Relaxed surfaces of V2O5 (C2/m)

Miller indices refer to the conventional cell with roughly a = 23.4 Å, b = 3.5 Å, c = 6.6 Å, beta = 108.5°. A slab's termination, or an adsorbate's site, needn't be the most stable one. Unless it was free, the lattice is the bulk crystal's, which may come from another functional.

A (201) slab (45 O and 18 V atoms), relaxed in r2SCAN+D4 with the first 29 atoms held:
63
Lattice="3.5214 0 0 1.7607 14.9579 0 0 0 29.7227" pbc="T T F"
V 3.521 13.123 11.775
O 1.761 13.755 11.785
O 1.761 8.482 11.936
O 1.761 3.19 12.222
O 3.521 11.768 12.559
O 3.521 6.476 12.845
O 3.521 1.203 12.996
V 1.761 1.834 13.006
O 3.521 14.345 13.614
O 1.761 10.145 14.168
V 1.761 14.344 14.264
V 3.521 6.361 14.395
O 1.761 2.351 14.691
O 3.521 4.406 14.799
O 1.761 5.986 14.923
O 1.761 12.675 14.861
O 3.521 8.042 15.031
V 1.761 4.032 15.327
V 1.761 11.006 15.459
O 3.521 0.248 15.555
O 3.521 11.005 16.108
V 3.521 8.558 16.717
O 1.761 9.189 16.727
O 1.761 3.916 16.878
O 3.521 13.582 17.164
O 3.521 7.203 17.501
O 3.521 1.911 17.787
O 1.761 11.595 17.938
V 3.521 12.227 17.948
O 1.761 7.023 6.915
O 3.521 11.107 7.877
O 3.521 5.484 8.143
V 1.761 6.091 8.176
O 1.761 4.059 8.823
O 1.761 14.698 9.179
V 3.521 10.982 9.429
V 3.521 3.962 9.465
O 1.761 7.052 9.635
O 3.521 2.236 9.93
O 3.521 9.05 9.878
O 1.761 10.613 9.969
O 3.521 12.645 10.078
V 1.761 8.674 10.389
V 3.521 0.579 10.493
O 3.521 4.772 10.794
O 1.761 0.578 11.155
O 3.521 9.814 18.568
O 1.761 5.62 18.929
V 1.761 9.813 19.229
V 3.521 1.718 19.333
O 3.521 12.705 19.645
O 1.761 1.342 19.844
O 1.761 8.156 19.793
O 1.761 14.738 19.754
O 3.521 3.34 20.088
V 1.761 6.431 20.257
V 3.521 14.368 20.294
O 1.761 10.653 20.544
O 3.521 6.334 20.9
V 3.521 4.302 21.547
O 1.761 4.908 21.58
O 3.521 14.243 21.846
O 3.521 3.37 22.808

A (11-1) slab (60 O and 24 V atoms), relaxed in r2SCAN+D4:
84
Lattice="7.5938 0 0 3.8485 10.9869 0 0 0 27.3776" pbc="T T F"
O 5.195 9.962 6.922
O 10.351 10.285 7.781
O 8.628 5.199 7.925
O 7.673 1.467 8.122
O 8.148 8.888 8.227
V 4.588 10.67 8.176
O 2.933 7.514 8.301
V 2.454 5.885 8.717
V 9.642 9.036 8.688
O 4.867 1.53 8.795
O 3.697 4.922 8.757
O 2.334 0.324 8.915
O 6.425 6.454 8.915
O 6.483 3.751 8.974
V 6.468 2.051 9.154
V 7.39 5.283 9.258
O 4.386 9.698 9.695
V 3.384 1.283 9.819
O 2.641 2.65 10.076
O 9.007 6.063 10.184
O 9.562 9.565 10.47
O 6.738 1.478 10.745
O 7.155 4.944 11.147
O 7.017 8.78 11.072
O 3.873 0.537 11.429
V 3.832 9.907 11.374
O 4.64 5.848 11.678
V 8.33 9.203 11.811
O 5.12 3.247 11.962
V 8.545 5.981 12.023
O 3.994 8.477 11.957
O 5.184 10.865 12.131
V 5.708 4.921 12.328
O 9.049 7.679 12.307
V 5.907 1.738 12.488
O 1.99 4.992 12.623
O 10.126 10.705 12.645
O 2.277 2.218 12.838
V 2.672 0.715 12.897
O 7.119 6.105 13.206
O 7.119 2.306 13.284
O 7.817 9.751 13.521
O 4.688 1.267 13.857
O 5.385 8.712 14.094
O 5.386 4.912 14.171
O 10.227 8.799 14.54
V 9.832 10.303 14.48
O 2.379 0.313 14.733
O 2.92 6.026 14.754
V 6.597 9.28 14.89
V 6.796 6.097 15.05
O 3.455 3.339 15.07
O 7.32 0.153 15.246
O 0.917 2.54 15.421
V 3.959 5.036 15.354
O 7.384 7.77 15.416
V 4.174 1.815 15.567
O 7.864 5.169 15.7
O 8.631 10.48 15.949
V 1.078 1.111 16.003
O 5.349 6.074 16.23
O 5.488 2.238 16.305
O 5.766 9.54 16.633
O 2.943 1.453 16.907
O 3.497 4.954 17.194
O 9.864 8.368 17.301
V 9.121 9.734 17.559
O 0.525 1.319 17.683
V 5.114 5.735 18.12
V 6.037 8.967 18.224
O 6.021 7.267 18.403
O 6.079 4.563 18.463
O 10.171 10.693 18.462
O 8.807 6.095 18.62
O 7.638 9.487 18.583
V 2.862 1.982 18.69
V 2.457 5.132 18.66
O 1.978 3.504 19.076
V 0.323 0.348 19.201
O 4.357 2.13 19.151
O 4.831 9.551 19.255
O 3.877 5.818 19.453
O 2.153 0.733 19.596
O 7.309 1.056 20.455

A (40-1) slab (45 O and 18 V atoms), relaxed in r2SCAN+D4 with the first 23 atoms held:
63
Lattice="3.5214 0 0 1.7607 14.879 0 0 0 29.4209" pbc="T T F"
O 1.761 0.095 12.205
O 1.761 6.443 12.248
O 3.521 4.437 12.941
V 1.761 5.083 12.997
O 1.761 10.58 13.009
O 1.761 2.563 13.374
V 3.521 11.074 13.426
O 3.521 12.609 13.673
V 3.521 2.5 14.002
O 3.521 7.908 14.002
O 3.521 0.777 14.374
O 1.761 5.537 14.71
O 3.521 10.298 15.047
O 3.521 3.167 15.419
V 3.521 8.575 15.419
O 1.761 13.345 15.748
V 0 0.001 15.995
O 1.761 8.511 16.047
O 1.761 0.495 16.412
V 1.761 5.991 16.424
O 3.521 6.638 16.48
O 1.761 4.632 17.173
O 1.761 10.98 17.216
O 1.761 0.99 7.054
O 1.761 5.972 7.865
V 1.761 0.147 8.373
V 3.521 6.37 8.37
O 1.761 14.452 8.422
O 3.521 7.925 8.486
O 3.521 12.974 8.791
O 3.521 3.39 9.044
O 1.761 10.939 9.371
V 1.761 12.702 9.383
O 1.761 1.216 9.765
O 3.521 5.781 10.059
V 3.521 4.066 10.456
O 1.761 8.681 10.801
O 1.761 13.046 10.92
V 1.761 10.219 11.031
O 1.761 3.988 11.09
V 1.761 1.495 11.526
O 3.521 10.69 11.456
O 3.521 2.118 11.571
O 3.521 8.956 17.85
V 1.761 9.58 17.895
O 3.521 0.385 17.965
O 1.761 7.087 18.331
V 1.761 0.856 18.39
O 3.521 12.908 18.501
O 1.761 2.394 18.62
V 3.521 7.008 18.965
O 3.521 5.294 19.362
O 1.761 9.859 19.656
V 3.521 13.252 20.038
O 1.761 0.136 20.05
O 3.521 7.685 20.377
O 1.761 12.98 20.63
O 3.521 3.15 20.935
V 1.761 10.928 21.048
O 3.521 11.502 20.999
V 3.521 4.705 21.051
O 1.761 5.103 21.556
O 1.761 10.085 22.367

A (10-1) slab (60 O and 24 V atoms), relaxed in r2SCAN+D4 with the first 47 atoms held:
84
Lattice="3.5214 0 0 0 21.974 0 0 0 30.7327" pbc="T T F"
O 1.761 19.733 11.604
V 0 12.738 11.908
O 0 5.051 12.021
V 0 15.927 12.139
O 1.761 12.266 12.327
O 0 7.682 12.579
O 0 21.956 12.691
O 0 14.256 12.803
O 1.761 9.673 13.056
V 0 6.012 13.244
O 0 16.887 13.361
V 0 9.2 13.474
O 1.761 2.205 13.778
O 1.761 6.092 13.886
O 0 19.62 13.886
O 0 11.343 14.008
V 0 21.127 14.259
V 1.761 11.78 14.488
O 1.761 21.565 14.738
O 0 4.842 14.86
O 1.761 13.287 14.86
O 0 8.729 14.968
V 1.761 1.734 15.272
O 1.761 16.02 15.385
V 1.761 4.922 15.503
O 0 1.261 15.691
O 1.761 18.651 15.943
O 1.761 10.951 16.055
O 1.761 3.252 16.167
O 0 20.642 16.42
V 1.761 16.981 16.607
O 1.761 5.882 16.725
V 1.761 20.169 16.838
O 0 13.174 17.142
O 0 17.061 17.25
O 1.761 8.616 17.25
O 1.761 0.338 17.372
V 1.761 10.122 17.622
V 0 0.775 17.851
O 0 10.56 18.102
O 0 2.282 18.224
O 1.761 15.811 18.224
O 1.761 19.698 18.332
V 0 12.703 18.636
O 0 5.015 18.749
V 0 15.891 18.866
O 1.761 12.23 19.054
O 0 11.117 7.24
V 1.761 11.561 7.721
O 1.761 13.119 7.719
O 1.761 16.088 8.624
O 1.761 18.706 9.165
O 1.761 11.086 9.425
O 0 20.769 9.787
V 1.761 17.041 9.854
V 1.761 20.209 10.113
O 0 13.208 10.414
O 1.761 0.241 10.504
O 1.761 8.666 10.456
O 0 17.103 10.503
V 1.761 10.156 10.916
V 0 0.571 11.033
O 0 2.133 11.023
O 0 10.571 11.408
O 1.761 15.863 11.49
O 0 7.573 19.404
O 0 21.825 19.368
O 0 14.237 19.544
O 1.761 9.664 19.67
V 0 5.896 20.031
V 0 9.182 20.045
O 0 16.853 20.093
O 1.761 2.73 20.565
O 1.761 5.982 20.656
V 0 21.56 21.103
O 0 20.03 21.41
O 1.761 0.024 21.505
O 0 9.078 21.605
O 0 4.848 21.73
V 1.761 1.975 21.948
O 0 1.393 22.21
V 1.761 4.937 22.368
O 1.761 3.301 23.125
O 1.761 5.959 23.544

A (40-1) slab (45 O and 18 V atoms), relaxed in r2SCAN+D4 with the first 42 atoms held:
63
Lattice="3.5214 0 0 1.7607 14.879 0 0 0 33.2633" pbc="T T F"
O 1.761 0.095 12.205
O 1.761 6.443 12.248
O 3.521 4.437 12.941
V 1.761 5.083 12.997
O 1.761 10.58 13.009
O 1.761 2.563 13.374
V 3.521 11.074 13.426
O 3.521 12.609 13.673
V 3.521 2.5 14.002
O 3.521 7.908 14.002
O 3.521 0.777 14.374
O 1.761 5.537 14.71
O 3.521 10.298 15.047
O 3.521 3.167 15.419
V 3.521 8.575 15.419
O 1.761 13.345 15.748
V 0 0.001 15.995
O 1.761 8.511 16.047
O 1.761 0.495 16.412
V 1.761 5.991 16.424
O 3.521 6.638 16.48
O 1.761 4.632 17.173
O 1.761 10.98 17.216
O 3.521 8.974 17.909
O 3.521 0.238 17.977
V 1.761 9.62 17.965
O 1.761 7.1 18.342
V 1.761 0.732 18.394
O 1.761 2.267 18.641
V 3.521 7.037 18.97
O 3.521 12.445 18.97
O 3.521 5.314 19.342
O 1.761 10.074 19.678
O 3.521 14.835 20.015
O 3.521 7.704 20.387
V 3.521 13.112 20.387
O 3.521 3.003 20.716
V 3.521 4.538 20.963
O 1.761 13.048 21.015
O 1.761 5.032 21.38
V 1.761 10.528 21.392
O 3.521 11.175 21.448
O 1.761 0.945 7.109
V 1.761 0.221 8.496
O 1.761 14.543 8.634
O 3.521 13.046 8.902
O 1.761 10.99 9.379
V 1.761 12.76 9.482
O 1.761 1.423 9.769
O 1.761 8.705 10.747
V 1.761 10.239 11.019
O 1.761 12.999 11.038
O 3.521 10.683 11.462
V 1.761 1.515 11.571
O 3.521 2.07 11.701
O 1.761 9.276 22.318
O 3.521 4.772 22.938
O 1.761 2.163 23.388
V 1.761 5.197 23.382
O 1.761 6.699 23.793
V 1.761 2.515 24.918
O 1.761 4.271 24.932
O 3.521 2.151 25.458

A (401) slab (45 O and 18 V atoms), relaxed in r2SCAN+D4 with the first 26 atoms held:
63
Lattice="3.5214 0 0 1.7607 20.1391 0 0 0 28.0807" pbc="T T F"
O 1.761 13.973 12.049
V 3.521 4.584 12.074
O 3.521 2.819 12.244
V 3.521 1.054 12.414
O 3.521 11.805 12.438
O 1.761 0.894 13.043
V 3.521 18.512 13.032
O 1.761 7.353 13.216
O 1.761 19.122 13.197
O 3.521 5.102 13.537
O 3.521 17.005 13.46
O 3.521 9.319 13.825
V 3.521 11.313 13.913
V 1.761 8.826 14.245
O 1.761 10.82 14.333
O 1.761 15.037 14.621
O 1.761 3.134 14.698
O 3.521 12.786 14.942
O 3.521 1.017 14.961
V 1.761 1.627 15.126
O 3.521 19.245 15.115
O 1.761 8.334 15.72
V 1.761 19.085 15.744
O 1.761 17.32 15.914
O 3.521 6.167 16.109
V 1.761 15.555 16.084
O 1.761 13.693 6.926
O 1.761 10.324 7.538
O 3.521 8.163 7.581
O 3.521 11.879 7.698
V 1.761 12.444 7.87
V 3.521 9.893 8.023
O 3.521 5.582 8.438
O 3.521 17.474 8.762
V 3.521 7.041 8.992
O 1.761 7.348 9.485
O 1.761 12.998 9.532
O 3.521 9.83 9.59
O 3.521 14.958 10.151
V 3.521 16.963 10.232
V 1.761 14.469 10.574
O 1.761 16.458 10.646
O 3.521 0.55 10.94
O 3.521 7.034 11.096
O 3.521 18.423 11.265
O 1.761 4.89 11.496
V 1.761 7.634 11.483
O 1.761 9.203 11.505
V 3.521 13.139 16.656
O 3.521 15.305 16.687
O 1.761 1.703 16.883
O 1.761 13.695 16.943
O 1.761 19.583 17.22
O 3.521 3.653 17.513
O 3.521 11.785 17.453
V 3.521 5.659 17.579
V 1.761 3.167 17.932
O 1.761 5.157 17.98
O 3.521 7.147 18.589
O 1.761 2.646 19.399
V 3.521 7.017 20.341
O 3.521 5.463 20.575
O 1.761 7.525 20.739

A (401) slab (75 O and 30 V atoms), relaxed in r2SCAN+D4 with the first 26 atoms held:
105
Lattice="3.5214 0 0 1.7607 20.1391 0 0 0 35.4215" pbc="T T F"
O 1.761 8.334 15.72
V 1.761 19.085 15.744
O 1.761 17.32 15.914
O 3.521 6.167 16.109
V 1.761 15.555 16.084
V 3.521 12.873 16.703
O 3.521 15.395 16.713
O 1.761 1.714 16.886
O 1.761 13.483 16.867
O 3.521 11.367 17.13
O 1.761 19.603 17.208
O 3.521 3.68 17.495
V 3.521 5.674 17.583
V 1.761 3.188 17.915
O 1.761 5.182 18.003
O 1.761 9.398 18.291
O 3.521 17.634 18.369
O 3.521 7.148 18.613
O 1.761 15.518 18.632
O 3.521 13.606 18.786
V 3.521 16.128 18.796
O 1.761 2.695 19.39
V 1.761 13.446 19.415
O 1.761 11.681 19.585
O 3.521 0.528 19.779
V 1.761 9.916 19.755
O 1.761 12.42 5.562
V 1.761 12.245 7.112
O 1.761 10.249 7.518
O 3.521 11.836 7.589
O 3.521 8.149 7.675
O 1.761 13.879 7.81
V 3.521 9.888 8.069
O 3.521 5.551 8.472
O 3.521 18.184 8.606
V 3.521 6.996 9.058
O 3.521 15.395 9.182
V 1.761 14.791 9.342
O 1.761 7.3 9.55
O 3.521 9.887 9.634
V 3.521 17.279 9.875
O 1.761 16.66 10.119
O 1.761 13.745 10.5
O 3.521 0.551 10.898
O 3.521 6.925 11.167
O 3.521 18.396 11.264
O 1.761 4.91 11.469
V 1.761 7.523 11.573
O 1.761 9.097 11.585
V 3.521 4.613 12.033
O 3.521 2.834 12.157
V 3.521 1.084 12.362
O 3.521 11.822 12.43
O 1.761 0.907 13.004
V 3.521 18.513 13.027
O 1.761 19.125 13.175
O 1.761 7.249 13.297
O 3.521 5.087 13.512
O 3.521 17.023 13.498
O 3.521 9.3 13.864
V 3.521 11.311 13.9
V 1.761 8.81 14.245
O 1.761 10.817 14.311
O 1.761 15.032 14.62
O 1.761 3.125 14.689
O 3.521 12.777 14.941
O 3.521 1.012 14.955
V 1.761 1.622 15.123
O 3.521 19.25 15.111
V 3.521 7.294 20.371
O 3.521 9.769 20.382
O 1.761 7.896 20.536
O 3.521 16.186 20.562
O 3.521 5.805 20.845
O 1.761 13.968 20.876
O 1.761 18.135 21.154
V 1.761 20.116 21.235
V 3.521 17.649 21.592
O 3.521 19.628 21.636
O 1.761 3.914 21.779
O 3.521 12.027 22.026
O 1.761 9.922 22.314
O 3.521 1.372 22.355
O 3.521 8.055 22.5
V 3.521 10.527 22.475
V 1.761 7.898 23.14
O 3.521 17.198 23.084
V 1.761 4.362 23.27
O 1.761 6.145 23.273
O 1.761 14.992 23.379
O 3.521 4.095 23.87
V 3.521 1.976 23.995
O 1.761 2.554 24.165
O 3.521 10.622 24.23
O 1.761 8.381 24.622
O 1.761 12.559 24.869
V 1.761 14.559 24.874
O 3.521 0.783 25.015
V 3.521 12.08 25.285
O 3.521 14.072 25.301
O 1.761 16.091 25.812
O 3.521 11.563 26.753
V 1.761 16.048 27.57
O 1.761 14.508 27.879
O 3.521 16.574 27.94
